Relaxed surfaces of In3P6N13 (R3m)

Miller indices refer to the conventional cell with roughly a = 11.7 Å, c = 7.2 Å. A slab's termination, or an adsorbate's site, needn't be the most stable one. Unless it was free, the lattice is the bulk crystal's, which may come from another functional.

A (10-11) slab (6 In, 26 N and 12 P atoms), relaxed in r2SCAN with the first 19 atoms held:
44
Lattice="7.1399 0 0 -2.3743 6.7336 0 0 0 24.5548" pbc="T T F"
N 3.826 0.956 9.949
N 1.986 2.807 9.926
N -0.371 3.926 9.949
P 3.608 2.584 10.05
P 1.237 4.262 10.05
N 4.682 6.615 11.276
In 5.018 0.029 11.53
N 4.166 3.008 11.546
In -1.642 4.742 11.53
N 1.451 4.929 11.546
P 3.556 2.562 13.008
P 1.234 4.206 13.008
N 3.889 0.96 13.14
N -0.388 3.987 13.14
N 2.018 2.852 13.225
N 4.395 3.449 14.122
N 1.792 5.292 14.122
P 3.556 0.048 14.464
P -1.137 3.37 14.464
N 4.409 6.23 7.097
N 4.336 0.58 7.295
N -0.895 4.282 7.295
P 5.883 0.75 7.395
P -1.249 5.797 7.395
N 1.965 0.059 8.328
N -0.597 1.873 8.328
P 5.932 3.399 8.62
P 1.233 6.725 8.62
N 4.393 3.44 8.976
N 1.784 5.287 8.976
In 0.785 1.109 9.933
N 2.016 0.103 14.812
N -0.573 1.936 14.812
In 3.202 4.525 15.689
N 4.424 0.551 15.756
N -0.952 4.356 15.756
P 5.999 1.009 16.02
P -1.043 5.994 16.02
N 4.443 6.278 15.954
N 2.323 3.283 17.123
In 3.033 1.334 17.208
In 0.249 3.303 17.208
N 5.969 1.753 17.443
N -0.332 6.212 17.443

A (01-12) slab (12 In, 52 N and 24 P atoms), relaxed in r2SCAN with the first 39 atoms held:
88
Lattice="7.1399 0 0 0 11.656 0 0 0 27.8313" pbc="T T F"
In 5.498 1.749 11.397
In 5.498 9.907 11.397
N 1.451 1.595 11.505
N 1.451 10.061 11.505
P 3.556 4.375 11.585
P 3.556 7.28 11.585
N 2.018 4.233 11.917
N 2.018 7.423 11.917
N 4.682 0 12.115
In 2.644 0 12.409
P 1.234 2.953 12.408
N 6.752 3.208 12.413
N 6.752 8.448 12.413
P 1.234 8.703 12.408
N 6.555 5.828 12.84
N 4.395 4.165 12.993
N 4.395 7.491 12.993
P 6.003 4.405 13.249
P 6.003 7.251 13.249
N 1.792 2.571 13.916
N 1.792 9.085 13.916
N 1.515 0 14.269
In 3.124 4.079 14.77
In 3.124 7.577 14.77
N 6.217 4.233 14.878
N 6.217 7.423 14.878
P 1.182 1.453 14.958
P 1.182 10.203 14.958
N 6.784 1.595 15.29
N 6.784 10.061 15.29
N 2.307 5.828 15.488
N 4.378 2.62 15.785
P 5.999 2.875 15.781
In 0.269 5.828 15.782
P 5.999 8.781 15.781
N 4.378 9.036 15.785
N 4.18 0 16.213
N 2.021 1.663 16.366
N 2.021 9.993 16.366
N 6.773 9.045 7.04
N 6.123 11.568 7.526
In 0.919 7.679 7.932
P 6.07 10.017 8.071
N 3.494 4.353 8.205
N 3.32 7.247 8.183
N 4.403 1.796 8.341
N 4.519 9.657 8.265
P 5.764 1.096 8.427
N 7.001 5.924 8.434
In 1.427 4.693 8.708
In 4.872 5.878 8.708
N 1.936 2.607 9.045
P 3.556 2.987 9.021
P 3.548 8.616 8.99
N 2.007 9.148 9.051
N 1.82 0.022 9.486
N 6.735 1.64 9.59
N 6.76 10.043 9.626
P 1.235 1.417 9.876
P 1.219 10.265 9.888
N 4.155 8.405 10.537
N 4.131 3.196 10.566
N 3.89 5.819 10.894
P 3.628 1.421 16.607
P 3.646 10.247 16.649
N 6.581 3.235 17.297
N 6.582 8.369 17.28
N 6.182 5.791 17.606
In 0.726 9.933 18.115
N 3.803 1.575 18.183
In 0.819 1.74 18.192
P 5.951 7.247 18.33
N 3.905 10.143 18.299
P 5.977 4.339 18.381
N 4.432 7.475 18.694
N 4.504 4.108 18.874
N 7.126 11.654 18.94
In 5.072 0.192 19.333
N 2.098 8.495 19.297
P 3.795 8.818 19.309
P 3.885 2.714 19.364
N 2.201 3.099 19.489
N 7.007 4.24 19.635
P 1.3 7.183 19.63
P 1.388 4.42 19.703
N 6.905 7.359 19.652
N 2.073 5.835 19.956
N 4.486 1.871 20.573

A (0001) slab (15 In, 65 N and 30 P atoms), relaxed in r2SCAN with the first 44 atoms held:
110
Lattice="11.656 0 0 5.828 10.0944 0 0 0 25.7963" pbc="T T F"
N 4.233 0.524 10.691
N 7.423 0.524 10.691
N 2.571 3.404 10.691
N 9.085 3.404 10.691
N 4.165 6.166 10.691
N 7.491 6.166 10.691
N 11.656 3.025 10.932
N 8.448 8.582 10.932
N 14.864 8.582 10.932
N 1.595 0.921 11.268
N 10.061 0.921 11.268
N 5.828 8.253 11.268
P 2.875 0.017 11.469
P 8.781 0.017 11.469
P 1.453 2.481 11.469
P 10.203 2.481 11.469
P 4.405 7.596 11.469
P 7.251 7.596 11.469
In 5.828 1.346 11.941
In 4.079 4.374 11.941
In 7.577 4.374 11.941
N 5.828 3.365 12.345
N 3.257 0.039 13.076
N 8.399 0.039 13.076
N 1.663 2.801 13.076
N 9.993 2.801 13.076
N 4.233 7.254 13.076
N 7.423 7.254 13.076
N 9.036 5.217 13.317
N 14.276 5.217 13.317
N 11.656 9.755 13.317
N 11.656 4.888 13.654
N 10.061 7.65 13.654
N 13.251 7.65 13.654
P 10.233 4.231 13.855
P 13.079 4.231 13.855
P 8.781 6.747 13.855
P 14.531 6.747 13.855
P 10.203 9.211 13.855
P 13.108 9.211 13.855
In 1.749 1.01 14.327
In 9.907 1.01 14.327
In 5.828 8.075 14.327
N 0 0 14.731
N 0 0 7.083
In 1.63 0.941 7.874
In 10.026 0.941 7.874
In 5.828 8.212 7.874
N 10.117 2.983 8.253
N 13.195 2.983 8.252
N 7.642 7.27 8.253
N 15.67 7.27 8.252
N 9.18 9.936 8.253
N 14.132 9.936 8.253
N 5.828 0.334 8.658
N 3.203 4.88 8.659
N 8.452 4.88 8.658
N 4.116 2.376 8.815
N 7.54 2.376 8.815
N 5.828 5.342 8.815
N 11.656 6.73 8.841
In 11.656 4.417 8.854
In 9.654 7.885 8.852
In 13.658 7.886 8.854
P 4.363 0.81 9.045
P 7.293 0.81 9.045
P 2.883 3.373 9.045
P 8.773 3.373 9.045
P 4.348 5.911 9.045
P 7.308 5.911 9.045
N 10.065 3.893 15.475
N 13.237 3.881 15.466
N 8.394 6.776 15.468
N 14.914 6.785 15.466
N 9.985 9.531 15.468
N 13.317 9.525 15.475
N 3.19 1.852 15.737
N 8.436 1.859 15.671
N 5.819 6.406 15.737
N 5.823 1.526 15.994
N 4.21 4.299 15.982
N 7.418 4.289 15.994
P 4.415 0.885 16.248
P 7.232 0.884 16.227
P 8.678 3.389 16.227
P 7.269 5.829 16.248
P 2.953 3.401 16.286
P 4.359 5.837 16.286
In 9.955 7.711 16.645
In 11.693 4.706 16.705
In 13.427 7.709 16.705
N 11.67 6.721 17.231
N 4.192 0.492 17.825
N 7.503 0.564 17.812
N 9.092 3.315 17.812
N 2.509 3.42 17.832
N 4.121 6.211 17.832
N 7.498 6.218 17.825
P 8.848 0.027 18.342
P 2.769 0.112 18.306
P 10.229 2.418 18.342
N 11.656 3.06 18.32
P 7.115 7.64 18.306
N 8.417 8.6 18.253
N 14.834 8.564 18.32
N 1.61 0.991 18.796
N 5.775 8.204 18.796
N 10.039 0.934 18.876
P 1.602 2.679 18.892
P 4.309 7.368 18.892

A (11-23) slab (15 In, 65 N and 30 P atoms), relaxed in r2SCAN with the first 41 atoms held:
110
Lattice="7.1399 0 0 2.3743 17.8063 0 0 0 25.7608" pbc="T T F"
N 8.574 15.132 10.777
N 4.378 9.061 11.121
In 3.107 0.629 11.305
N 6.538 10.723 11.286
N 6.2 0.458 11.382
P 5.986 9.249 11.418
N 6.735 13.376 11.363
P 8.357 13.628 11.407
N 1.498 4.73 11.586
N 1.775 7.321 11.725
N 4.665 16.583 11.679
N 4.378 12.327 11.751
P 1.165 3.173 11.987
P 5.986 12.042 11.957
In 2.627 16.527 11.967
N 6.767 2.97 12.286
P 5.982 1.62 12.526
P 1.165 6.025 12.537
N 4.361 1.87 12.578
N 6.767 6.102 12.89
In 3.107 8.64 12.85
N 6.2 8.771 12.985
N 8.915 13.718 12.959
N 2.004 2.7 13.329
N 4.163 4.362 13.494
In 3.107 12.074 13.513
P 3.611 2.887 13.626
N 4.361 7.015 13.571
P 5.982 7.266 13.615
N 6.2 11.903 13.589
N 8.638 16.175 13.794
N 6.54 0.959 13.933
N 2.29 10.221 13.886
N 2.004 5.965 13.959
P 3.611 5.681 14.165
In 7.392 10.166 14.175
P 8.305 14.618 14.194
N 6.767 14.415 14.494
P 5.982 13.065 14.733
P 8.305 17.47 14.745
N 4.361 13.315 14.786
N 6.079 17.526 7.217
N 4.456 2.326 7.304
N 4.42 15.465 7.561
P 5.799 16.174 7.855
P 3.699 1.171 8.056
N 1.969 14.579 8.174
N 2.135 1.449 8.277
P 3.498 14.5 8.38
In 5.715 3.608 8.464
N 4.394 8.592 8.455
N 0.922 3.806 8.614
N 6.705 15.403 8.913
N 6.746 1.799 9.135
N 4.553 5.196 9.147
N 0.959 6.652 9.149
In 5.639 6.959 9.114
N 8.922 17.034 9.085
P 1.151 2.326 9.184
P 8.348 15.581 9.202
In 2.428 5.135 9.306
N 3.756 11.008 9.391
N 4.17 13.615 9.496
N 4.362 0.785 9.559
P 3.698 9.426 9.626
N 2.159 8.939 9.653
P 5.965 0.55 9.759
P 1.177 7.801 10.235
P 3.514 12.252 10.317
N 6.776 8.318 10.379
N 1.751 2.244 10.743
N 1.992 12.462 10.697
In 5.493 14.94 10.81
In 0.836 2.175 15.092
N 6.772 17.531 15.133
N 3.772 2.402 15.169
N 6.551 7.356 15.17
In 7.818 5.635 15.648
N 2.012 14.153 15.553
N 3.876 5.437 15.821
N 4.216 15.822 15.793
P 3.63 14.338 15.868
N 2.085 0.656 16.014
P 3.732 0.938 15.959
N 6.187 9.82 15.96
N 6.55 12.415 16.149
N 9.191 17.452 16.09
N 7.132 3.769 16.18
In 5.089 3.497 16.394
P 5.906 8.255 16.4
P 3.589 17.146 16.52
N 4.376 7.996 16.69
P 5.888 11.108 16.949
P 3.743 6.556 17.048
N 2.043 6.862 17.105
N 4.544 1.332 17.325
N 4.359 11.224 17.285
In 7.851 13.821 17.267
N 3.875 13.882 17.444
N 6.826 7.869 17.694
P 1.22 8.078 17.66
In 8.028 17.329 17.867
N 2.034 12.136 18.109
N 3.441 16.959 18.122
N 1.942 9.398 18.166
P 8.344 10.807 18.182
P 3.756 12.402 18.224
In 5.036 15.59 18.227
N 6.811 10.984 18.296
N 7.098 15.465 18.32

A (02-21) slab (9 In, 39 N and 18 P atoms), relaxed in r2SCAN with the first 22 atoms held:
66
Lattice="8.2494 0 0 -0.0148 8.2494 0 0 0 25.8781" pbc="T T F"
In 1.268 1.205 11.295
In 7.032 6.979 11.295
N 3.439 1.1 11.399
N 1.215 3.39 11.367
N 7.141 4.809 11.399
N 4.847 7.028 11.367
N 3.016 5.224 11.815
N 5.35 2.894 11.862
N 8.104 0.145 12.352
P 4.193 2.039 12.515
P 6.203 4.052 12.515
P 2.079 4.107 12.57
P 4.131 6.163 12.57
N 2.99 2.9 13.234
N 5.34 5.254 13.234
N 4.862 1.128 13.721
N 7.115 3.385 13.721
N 1.226 4.758 13.729
N 3.479 7.015 13.729
In 7.047 1.2 13.77
P 0.069 4.104 14.583
P 4.131 8.173 14.583
N 5.541 7.292 7.015
N 2.959 0.864 7.309
N 7.755 4.621 7.54
In 5.495 5.344 7.502
N 6.86 1.249 7.693
N 0.242 3.645 7.686
N 1.281 6.995 7.671
In 4.263 2.13 8.209
P 6.177 8.076 8.211
P 2.069 0.059 8.285
P 7.977 2.018 8.513
N 4.205 4.156 8.499
P 0.2 6.184 8.45
N 0.965 1.112 9.076
N 7.168 6.988 9.09
N 5.254 0.518 9.465
In 2.925 5.335 9.622
N 7.498 2.921 9.733
N 0.767 5.297 9.704
N 2.82 7.534 9.659
P 4.104 8.172 10.44
P 0.014 4.069 10.502
In 2.906 2.796 15.399
In 5.444 5.338 15.398
N 3.026 0.661 15.522
N 0.727 2.913 15.511
N 7.579 5.222 15.523
N 5.322 7.517 15.511
N 7.128 1.12 15.973
N 1.31 6.927 16.109
N 4.039 4.203 16.444
P 0.072 1.988 16.713
P 0.019 6.156 16.703
P 2.079 8.22 16.703
P 6.247 8.174 16.713
N 1.259 1.151 17.347
In 2.739 5.5 17.317
N 7.086 6.988 17.347
N 0.683 5.163 17.862
N 3.073 7.558 17.862
N 5.441 0.559 17.97
N 7.685 2.807 17.97
P 4.118 0.292 18.746
P 7.95 4.131 18.746

A (12-32) slab (12 In, 52 N and 24 P atoms), relaxed in r2SCAN with the first 35 atoms held:
88
Lattice="8.2494 0 0 -4.1099 13.0365 0 0 0 24.5594" pbc="T T F"
N 0.722 1.139 10.273
In 2.907 1.055 10.297
N 1.226 7.877 10.562
In -2.857 9.659 10.558
N -0.686 9.725 10.69
P -2.046 6.503 10.849
P 2.079 6.572 10.814
N -0.646 3.377 11.029
N 1.215 5.204 11.117
In 2.922 12.007 11.341
N 0.737 11.938 11.394
P 0.006 2.008 11.473
P 0.069 8.482 11.451
N 5.35 5.518 11.743
N -1.134 7.437 11.862
N 3.979 10.33 11.897
N 7.141 0.997 12.127
N 2.99 6.823 12.169
N 3.016 0.471 12.39
N 1.215 2.353 12.545
P 4.193 5.869 12.761
P 0.021 12.378 12.809
In 2.922 8.88 12.907
N 0.737 8.964 12.883
N 5.35 2.667 13.172
In 1.268 4.448 13.168
N 3.439 4.515 13.3
P 6.203 1.361 13.424
P 2.079 1.292 13.459
N -0.631 11.203 13.639
N 1.23 13.03 13.727
N 4.862 6.727 14.004
In -1.203 6.796 13.951
P 4.193 3.271 14.062
P 0.021 9.834 14.083
N 2.936 10.785 7.189
N 1.088 12.716 7.249
P 0.096 3.293 7.5
In 6.454 5.011 7.773
N 4.578 5.771 7.769
N 1.218 0.131 7.931
P 3.935 9.831 7.858
N 3.709 8.317 7.985
In 5.351 1.5 8.116
N 7.481 1.953 8.133
P 1.987 11.751 8.12
P -2.066 11.842 8.206
N -2.948 10.419 8.486
In 3.061 4.296 8.736
P 0.008 0.688 8.844
N 0.846 4.059 8.813
P 4.214 6.993 8.77
N 1.2 10.747 9.115
N 3.934 2.499 9.194
N 3.004 12.616 9.225
N 2.962 6.257 9.527
N -1.188 12.014 9.603
N -1.095 5.643 9.781
N 5.332 7.527 9.884
P 0.071 11.075 10.148
P 0.047 4.539 10.201
N 1.201 0.291 14.328
N 2.991 2.237 14.462
N -0.12 5.128 14.549
N -1.173 8.891 14.675
N 7.04 1.521 14.801
N 2.998 8.242 15.068
N 1.299 10.242 15.078
P 0.148 0.79 15.423
N 4.926 3.84 15.46
P 4.221 7.161 15.482
In -0.921 3.494 15.554
In 1.213 12.43 15.832
P 2.133 9.221 16.049
P -1.906 9.028 16.132
N 3.626 12.384 16.091
N 3.535 6.012 16.344
N 5.427 7.773 16.348
N -2.574 10.507 16.347
N 0.595 1.914 16.467
P 3.847 4.491 16.529
P 4.193 10.963 16.487
N 0.571 8.483 16.556
In 2.732 1.708 16.731
N -0.282 9.14 17.141
N 3.051 10.035 17.072
N 4.042 0.162 17.223
N 3.099 3.626 17.536

A (11-20) slab (12 In, 52 N and 24 P atoms), relaxed in r2SCAN:
88
Lattice="7.1399 0 0 -2.3572 13.4913 0 0 0 25.996" pbc="T T F"
N 2.032 1.004 7.018
N 4.527 2.924 7.092
In 2.466 3.209 7.086
N 1.42 4.996 7.118
N 6.828 0.599 8.516
P 1.358 0.975 8.451
P 1.132 5.724 8.465
N 1.994 7.221 8.558
In 0.595 9.268 8.616
N -0.395 6.222 8.702
N 3.812 9.177 8.749
In 5.475 2.515 8.841
N 2.067 13.003 8.764
N 1.368 2.519 8.912
P 3.427 7.679 8.944
P 3.597 12.851 8.898
N 4.284 11.633 9.627
N -0.388 13.476 9.677
N 4.354 6.681 9.751
N 1.644 4.926 9.868
P 3.559 0.029 10.031
P -1.107 6.735 10.007
P 3.654 10.118 10.073
P 1.174 3.392 10.224
N 4.139 1.516 10.4
N -0.462 3.325 10.44
N -0.568 8.22 10.416
N 2.067 10.172 10.365
In 3.04 5.644 11.297
In -1.492 12.448 11.268
N 4.344 3.945 11.361
N -0.972 5.839 11.383
N 4.475 9.691 11.352
N -0.288 10.673 11.352
N 1.436 12.615 11.385
N 1.988 2.881 11.492
P -1.145 9.271 11.525
P 3.525 2.525 11.556
P 5.942 4.219 11.583
P 1.316 10.956 11.561
N 3.903 1.824 12.998
N -0.617 3.842 12.998
N 2.293 6.536 12.998
In 0.225 6.709 12.998
N -0.861 8.592 12.998
N 1.89 10.62 12.998
N 4.719 13.118 12.998
In 2.673 13.463 12.998
P 3.525 2.525 14.44
P 5.942 4.219 14.413
P 1.316 10.956 14.435
N 1.988 2.881 14.504
P -1.145 9.271 14.471
N 4.344 3.945 14.635
N -0.972 5.839 14.613
N 4.475 9.691 14.644
N -0.288 10.673 14.644
N 1.436 12.615 14.611
In 3.04 5.644 14.699
In -1.492 12.448 14.728
N 4.139 1.516 15.596
N -0.462 3.325 15.556
N -0.568 8.22 15.58
N 2.067 10.172 15.631
P 1.174 3.392 15.772
P 3.654 10.118 15.923
P 3.559 0.029 15.965
P -1.107 6.735 15.989
N 1.644 4.926 16.128
N 4.354 6.681 16.245
N -0.388 13.476 16.319
N 4.284 11.633 16.369
N 1.368 2.519 17.084
P 3.427 7.679 17.052
P 3.597 12.851 17.098
In 5.475 2.515 17.155
N 3.812 9.177 17.247
N 2.067 13.003 17.232
N -0.395 6.222 17.294
N 1.994 7.221 17.438
In 0.595 9.268 17.38
N 6.828 0.599 17.48
P 1.358 0.975 17.545
P 1.132 5.724 17.531
N 4.527 2.924 18.904
In 2.466 3.209 18.91
N 1.42 4.996 18.878
N 2.032 1.004 18.978

A (11-20) slab (12 In, 52 N and 24 P atoms), relaxed in r2SCAN:
88
Lattice="7.1399 0 0 -2.3572 13.4913 0 0 0 25.996" pbc="T T F"
N 2.01 0.997 7.015
N 4.558 3.06 7.111
In 2.479 3.184 7.086
N 1.445 4.991 7.124
P 1.347 0.972 8.445
N 6.813 0.602 8.529
P 1.143 5.719 8.467
N 1.999 7.222 8.566
In 0.608 9.242 8.643
N -0.384 6.222 8.7
N 3.812 9.178 8.75
In 5.48 2.523 8.836
N 2.053 12.994 8.761
N 1.365 2.516 8.912
P 3.435 7.678 8.944
P 3.584 12.851 8.903
N 4.273 11.634 9.635
N 4.361 6.677 9.746
N -0.398 13.474 9.675
N 1.648 4.923 9.87
P 3.549 0.028 10.027
P -1.102 6.73 10.004
P 3.65 10.118 10.075
P 1.177 3.386 10.224
N 4.137 1.512 10.396
N -0.458 3.324 10.444
N -0.569 8.218 10.415
N 2.061 10.166 10.367
In 3.044 5.638 11.298
N -0.295 10.671 11.349
In -1.496 12.454 11.267
N 4.348 3.942 11.364
N -0.969 5.838 11.381
N 4.469 9.684 11.353
N 1.428 12.613 11.383
N 1.991 2.88 11.492
P -1.149 9.27 11.526
P 3.528 2.521 11.555
P 5.946 4.216 11.584
P 1.308 10.956 11.561
N 3.906 1.821 12.998
N -0.61 3.846 12.998
N 2.297 6.536 12.998
In 0.227 6.704 12.998
N -0.863 8.59 12.998
N 1.882 10.621 12.998
N 4.712 13.111 12.998
In 2.667 13.458 12.998
P 3.528 2.521 14.441
P 5.946 4.216 14.412
P 1.308 10.956 14.435
N 1.991 2.88 14.504
P -1.149 9.27 14.47
N 4.348 3.942 14.632
N -0.969 5.838 14.615
N 4.469 9.684 14.643
N -0.295 10.671 14.647
N 1.428 12.613 14.613
In 3.044 5.638 14.698
In -1.496 12.454 14.729
N 4.137 1.512 15.6
N -0.458 3.324 15.552
N -0.569 8.218 15.581
N 2.061 10.166 15.629
P 1.177 3.386 15.772
P 3.65 10.118 15.921
P 3.549 0.028 15.969
P -1.102 6.73 15.992
N 1.648 4.923 16.126
N 4.361 6.677 16.25
N -0.398 13.474 16.321
N 4.273 11.634 16.361
N 1.365 2.516 17.084
P 3.435 7.678 17.052
P 3.584 12.851 17.093
In 5.48 2.523 17.16
N 3.812 9.178 17.246
N 2.053 12.994 17.235
N -0.384 6.222 17.296
N 1.999 7.222 17.43
In 0.608 9.242 17.353
N 6.813 0.602 17.467
P 1.143 5.719 17.529
P 1.347 0.972 17.551
N 4.558 3.06 18.885
In 2.479 3.184 18.91
N 1.445 4.991 18.872
N 2.01 0.997 18.981
